Tetragonal CsZn4Bi3 from first principles

CsZn4Bi3 was built from CsMg4As3 (P4/mmm; itself a constructed crystal) by replacing As by Bi, then replacing Mg by Zn.

How was it computed?
r2SCAN: meta-GGA DFT (our DFT code), gave the structure
HSE06: hybrid DFT (our DFT code), relaxed for itself
PBEsol: plane-wave DFT (our DFT code), relaxed for itself

Computing times, on virtual CPUs of a shared AMD EPYC server
Method | k-points | One run
r2SCAN (our DFT code) | 8×8×3 | 46 s on 1 CPU
PBEsol (our DFT code) | 8×8×3 | 29 s on 1 CPU
r2SCAN+SOC (our DFT code) | 8×8×3 | 60 s on 2 CPUs
TASK (VASP) | 8×8×3 | not given
HSE06 (our DFT code) | 8×8×3 | 48 s on 8 CPUs
One run is the wall time to compute the 8-atom cell from scratch, at fixed geometry with those k-points, plus any analysis of its bands, orbitals and charges, which differs between methods.

A machine-learned potential finds that this structure, once disturbed, distorts and gains at least 20 meV per atom. HSE06 tends to make a metal's bands too wide and its moments too large, so a GGA is often nearer to measurement. The density of states is a broadened average over interpolated bands, and can be 20% or more from the value at the Fermi level itself.

Where are the atoms?
{"space_group": "P4/mmm (No. 123)", "abc_angstrom": [4.559, 4.559, 11.508], "angles": [90, 90, 90], "sites": [["Zn", "4i", 0, 0.5, 0.3456], ["Bi", "1b", 0, 0, 0.5], ["Bi", "2h", 0.5, 0.5, 0.2095], ["Cs", "1a", 0, 0, 0]]}

What does the calculation predict?
Property | Method and value
Formation energy (eV/atom) | r2SCAN gives −0.088, HSE06 gives −0.120, PBEsol gives −0.011
Volume per atom (Å³) | r2SCAN gives 29.90, HSE06 gives 30.38, PBEsol gives 28.75
Bulk modulus (GPa) | HSE06 gives 23, PBEsol gives 24
Density of states at E_F (states/eV per atom) | r2SCAN gives 0.11, HSE06 gives 0.11, PBEsol gives 0.13
Shear modulus (GPa) | HSE06 gives 10, PBEsol gives 5
Debye temperature from elasticity (K) | HSE06 gives 128, PBEsol gives 91

It has no band gap in r2SCAN, and the states at the Fermi level are mainly Bi p. It has none in HSE06 either.

What is known of its stability?
At 0 K, r2SCAN finds it unstable, with imaginary vibration at the zone centre (down to 46i cm⁻¹).